Relaxed structures from a DFT study of the reaction CH3* + H* → CH4(g) (recombinative desorption) at two top atoms that surface each other across a trough (Ge-CH3 and Ge-H) on otherwise H-covered Si(110)

They can include metastable forms and reference structures, such as a clean host or a free molecule. Learned potentials proposed many of the starting structures, and made any amorphous part.

A slab (CGe2H26Si58), relaxed in r2SCAN+rVV10 with the first 24 atoms held:
87
Lattice="11.5311 0 0 0 10.8716 0 0 0 25" pbc="T T F"
H 0 0.499 6
H 3.844 0.499 6
H 7.687 0.499 6
H 1.922 3.578 6
H 5.766 3.578 6
H 9.609 3.578 6
H 0 5.934 6
H 3.844 5.934 6
H 7.687 5.934 6
H 1.922 9.014 6
H 5.766 9.014 6
H 9.609 9.014 6
Si 0 1.359 7.217
Si 3.844 1.359 7.217
Si 7.687 1.359 7.217
Si 1.922 2.718 7.217
Si 5.766 2.718 7.217
Si 9.609 2.718 7.217
Si 0 6.795 7.217
Si 3.844 6.795 7.217
Si 7.687 6.795 7.217
Si 1.922 8.154 7.217
Si 5.766 8.154 7.217
Si 9.609 8.154 7.217
Si -0.001 -0.001 9.128
Si 3.845 0.001 9.131
Si 7.686 0 9.13
Si 1.924 4.078 9.128
Si 5.765 4.075 9.136
Si 9.607 4.08 9.127
Si 0 5.431 9.127
Si 3.845 5.435 9.13
Si 7.685 5.435 9.13
Si 1.922 9.514 9.129
Si 5.765 9.512 9.132
Si 9.609 9.514 9.128
Si 7.686 1.364 11.046
Si 11.528 1.369 11.039
Si 1.923 2.718 11.046
Si 9.606 2.724 11.046
Si 0 6.788 11.044
Si 7.687 6.793 11.048
Si 1.918 8.148 11.043
Si 5.765 8.149 11.05
Si 9.612 8.148 11.04
Si 3.846 1.361 11.05
Si 5.766 2.724 11.066
Si 3.842 6.792 11.051
Si 9.617 9.516 12.948
Si 11.528 0.014 12.955
Si 1.921 4.072 12.969
Si 5.767 4.08 12.996
Si 9.606 4.078 12.97
Si 0 5.434 12.969
Si 3.843 5.427 12.967
Si 7.686 5.441 12.973
Si 1.909 9.519 12.95
Si 5.768 9.51 12.967
Si 3.84 10.86 12.959
Si 7.693 10.863 12.953
Si 3.821 1.332 14.875
Si 7.711 1.332 14.871
Si 11.528 1.368 14.875
Si 1.922 2.699 14.877
Si 9.606 2.703 14.875
Ge 3.826 6.829 14.9
Si 7.709 6.823 14.874
Si 11.524 6.81 14.874
Si 1.881 8.187 14.875
Si 5.793 8.167 14.895
Si 9.619 8.167 14.865
Ge 5.766 2.699 14.957
H 3.795 0.455 16.087
H 7.74 0.454 16.083
H 11.526 0.486 16.083
H 1.93 3.572 16.092
H 9.596 3.573 16.093
H 11.526 5.946 16.094
H 7.75 5.963 16.096
H 9.623 9.041 16.077
H 1.867 9.065 16.084
H 5.803 9.051 16.1
H 3.779 5.944 16.155
H 5.784 4.778 16.482
C 5.772 3.706 16.662
H 6.657 3.434 17.236
H 4.879 3.452 17.232

A slab (Ge2H22Si58), relaxed in r2SCAN+rVV10 with the first 24 atoms held:
82
Lattice="11.5311 0 0 0 10.8716 0 0 0 25" pbc="T T F"
H 0 0.499 6
H 3.844 0.499 6
H 7.687 0.499 6
H 1.922 3.578 6
H 5.766 3.578 6
H 9.609 3.578 6
H 0 5.934 6
H 3.844 5.934 6
H 7.687 5.934 6
H 1.922 9.014 6
H 5.766 9.014 6
H 9.609 9.014 6
Si 0 1.359 7.217
Si 3.844 1.359 7.217
Si 7.687 1.359 7.217
Si 1.922 2.718 7.217
Si 5.766 2.718 7.217
Si 9.609 2.718 7.217
Si 0 6.795 7.217
Si 3.844 6.795 7.217
Si 7.687 6.795 7.217
Si 1.922 8.154 7.217
Si 5.766 8.154 7.217
Si 9.609 8.154 7.217
Si 0.001 -0.001 9.128
Si 1.923 4.076 9.13
Si 5.762 4.087 9.12
Si 9.61 4.077 9.131
Si 0.001 5.436 9.132
Si 3.84 5.439 9.129
Si 7.69 5.437 9.131
Si 1.919 9.512 9.133
Si 5.765 9.51 9.137
Si 9.612 9.514 9.129
Si 3.843 10.868 9.129
Si 7.687 10.868 9.129
Si 7.694 1.359 11.05
Si 1.917 2.716 11.05
Si 5.766 2.702 11.026
Si 9.618 2.714 11.048
Si 7.688 6.803 11.044
Si 9.611 8.156 11.046
Si 0.004 1.348 11.052
Si 3.837 1.356 11.052
Si 0.002 6.792 11.054
Si 3.834 6.788 11.052
Si 1.924 8.155 11.051
Si 5.756 8.151 11.059
Si 5.746 4.167 12.892
Si 1.938 4.082 12.957
Si 9.614 4.079 12.961
Si 0.008 5.439 12.981
Si 3.823 5.486 13.004
Si 7.709 5.457 12.968
Si 1.92 9.464 13.009
Si 5.761 9.478 13.008
Si 9.619 9.503 12.978
Si 3.841 10.836 12.951
Si 7.676 10.847 12.952
Si 0.014 10.854 12.97
Ge 5.741 2.583 14.626
Si 3.767 1.334 14.89
Si 7.734 1.348 14.889
Si 11.528 1.355 14.875
Si 1.891 2.728 14.878
Si 9.627 2.721 14.878
Si 0.026 6.809 14.891
Si 7.686 6.816 14.884
Si 2.004 8.07 14.914
Si 5.715 8.082 14.907
Si 9.622 8.133 14.885
Ge 3.874 6.558 15.152
H 3.873 0.478 16.107
H 7.64 0.491 16.106
H 11.528 0.498 16.099
H 1.913 3.573 16.109
H 9.617 3.576 16.102
H 7.707 5.898 16.066
H 11.513 5.909 16.085
H 1.924 8.995 16.09
H 5.787 8.995 16.091
H 9.618 9.024 16.086

A slab (CGe2H28Si58), relaxed in r2SCAN+rVV10 with the first 24 atoms held:
89
Lattice="11.5311 0 0 0 10.8716 0 0 0 25" pbc="T T F"
H 0 0.499 6
H 3.844 0.499 6
H 7.687 0.499 6
H 1.922 3.578 6
H 5.766 3.578 6
H 9.609 3.578 6
H 0 5.934 6
H 3.844 5.934 6
H 7.687 5.934 6
H 1.922 9.014 6
H 5.766 9.014 6
H 9.609 9.014 6
Si 0 1.359 7.217
Si 3.844 1.359 7.217
Si 7.687 1.359 7.217
Si 1.922 2.718 7.217
Si 5.766 2.718 7.217
Si 9.609 2.718 7.217
Si 0 6.795 7.217
Si 3.844 6.795 7.217
Si 7.687 6.795 7.217
Si 1.922 8.154 7.217
Si 5.766 8.154 7.217
Si 9.609 8.154 7.217
Si 3.844 0 9.131
Si 7.687 -0.001 9.13
Si 1.923 4.077 9.13
Si 5.765 4.077 9.129
Si 9.609 4.079 9.128
Si 0.001 5.434 9.129
Si 3.844 5.436 9.13
Si 7.686 5.436 9.13
Si 1.922 9.513 9.13
Si 5.765 9.513 9.131
Si 9.61 9.514 9.129
Si 0 10.87 9.129
Si 7.689 1.361 11.047
Si 11.529 1.36 11.045
Si 1.921 2.715 11.047
Si 5.766 2.717 11.047
Si 9.609 2.72 11.044
Si 0 6.793 11.047
Si 3.843 6.796 11.05
Si 7.688 6.798 11.047
Si 1.92 8.152 11.048
Si 9.611 8.153 11.046
Si 3.844 1.358 11.052
Si 5.766 8.155 11.052
Si 7.693 0.004 12.967
Si 11.529 0.003 12.965
Si 1.921 4.072 12.968
Si 5.767 4.084 12.958
Si 9.608 4.077 12.964
Si 0.001 5.434 12.968
Si 3.843 5.427 12.96
Si 7.688 5.44 12.965
Si 1.916 9.512 12.967
Si 5.77 9.518 12.971
Si 9.61 9.511 12.965
Si 3.84 10.867 12.971
Si 3.816 1.346 14.89
Si 7.718 1.351 14.891
Si 11.529 1.367 14.878
Si 1.916 2.708 14.881
Ge 5.765 2.706 14.907
Si 9.617 2.715 14.877
Ge 3.844 6.81 14.907
Si 7.694 6.802 14.88
Si 11.524 6.799 14.88
Si 9.61 8.146 14.877
Si 1.891 8.164 14.888
Si 5.795 8.166 14.89
H 3.806 0.468 16.1
H 7.731 0.464 16.094
H 11.524 0.494 16.091
H 1.918 3.58 16.096
H 5.758 3.617 16.144
H 9.622 3.597 16.084
H 7.694 5.927 16.092
H 11.523 5.928 16.095
H 1.878 9.043 16.097
H 5.807 9.043 16.1
H 9.613 9.018 16.091
H 3.846 5.907 16.152
H 8.149 2.509 17.979
H 7.43 4.097 18.316
H 6.503 2.615 18.638
C 7.494 3.063 18.649
H 7.899 3.029 19.658

A slab (CGe2H26Si58), relaxed in r2SCAN+rVV10 with the first 24 atoms held:
87
Lattice="11.5311 0 0 0 10.8716 0 0 0 25" pbc="T T F"
H 0 0.499 6
H 3.844 0.499 6
H 7.687 0.499 6
H 1.922 3.578 6
H 5.766 3.578 6
H 9.609 3.578 6
H 0 5.934 6
H 3.844 5.934 6
H 7.687 5.934 6
H 1.922 9.014 6
H 5.766 9.014 6
H 9.609 9.014 6
Si 0 1.359 7.217
Si 3.844 1.359 7.217
Si 7.687 1.359 7.217
Si 1.922 2.718 7.217
Si 5.766 2.718 7.217
Si 9.609 2.718 7.217
Si 0 6.795 7.217
Si 3.844 6.795 7.217
Si 7.687 6.795 7.217
Si 1.922 8.154 7.217
Si 5.766 8.154 7.217
Si 9.609 8.154 7.217
Si 3.844 0 9.135
Si 7.687 -0.001 9.132
Si 1.923 4.076 9.13
Si 5.765 4.078 9.125
Si 9.608 4.079 9.129
Si 0.001 5.433 9.128
Si 3.844 5.435 9.126
Si 7.686 5.436 9.13
Si 1.921 9.513 9.132
Si 5.765 9.513 9.135
Si 9.609 9.514 9.128
Si -0.001 10.87 9.128
Si 7.689 1.363 11.049
Si 11.529 1.359 11.045
Si 1.92 2.714 11.047
Si 5.767 2.716 11.042
Si 9.61 2.722 11.047
Si 3.841 6.797 11.044
Si 7.689 6.799 11.047
Si 11.529 6.79 11.047
Si 9.611 8.153 11.045
Si 3.844 1.357 11.059
Si 1.918 8.149 11.05
Si 5.764 8.155 11.059
Si 7.694 0.007 12.97
Si 11.528 0.003 12.965
Si 1.918 4.069 12.966
Si 5.767 4.091 12.951
Si 9.607 4.077 12.969
Si 0 5.434 12.969
Si 3.841 5.419 12.953
Si 7.689 5.443 12.965
Si 1.915 9.507 12.971
Si 5.77 9.519 12.98
Si 9.611 9.511 12.965
Si 3.839 10.865 12.981
Si 3.811 1.357 14.903
Si 7.709 1.361 14.898
Si 11.525 1.366 14.878
Si 1.908 2.713 14.884
Ge 5.756 2.71 14.882
Si 9.614 2.715 14.884
Ge 3.851 6.806 14.88
Si 7.7 6.799 14.882
Si 11.523 6.797 14.883
Si 9.612 8.147 14.877
Si 1.896 8.151 14.899
Si 5.798 8.156 14.902
H 3.812 0.481 16.113
H 7.713 0.472 16.098
H 11.523 0.49 16.09
H 1.906 3.593 16.092
H 9.624 3.593 16.095
H 7.705 5.918 16.09
H 11.513 5.922 16.095
H 1.891 9.034 16.104
H 5.797 9.033 16.112
H 9.614 9.021 16.09
H 7.754 2.481 17.964
H 6.923 4.051 17.979
H 6.043 2.576 18.433
C 7.004 3.085 18.473
H 7.299 3.227 19.51
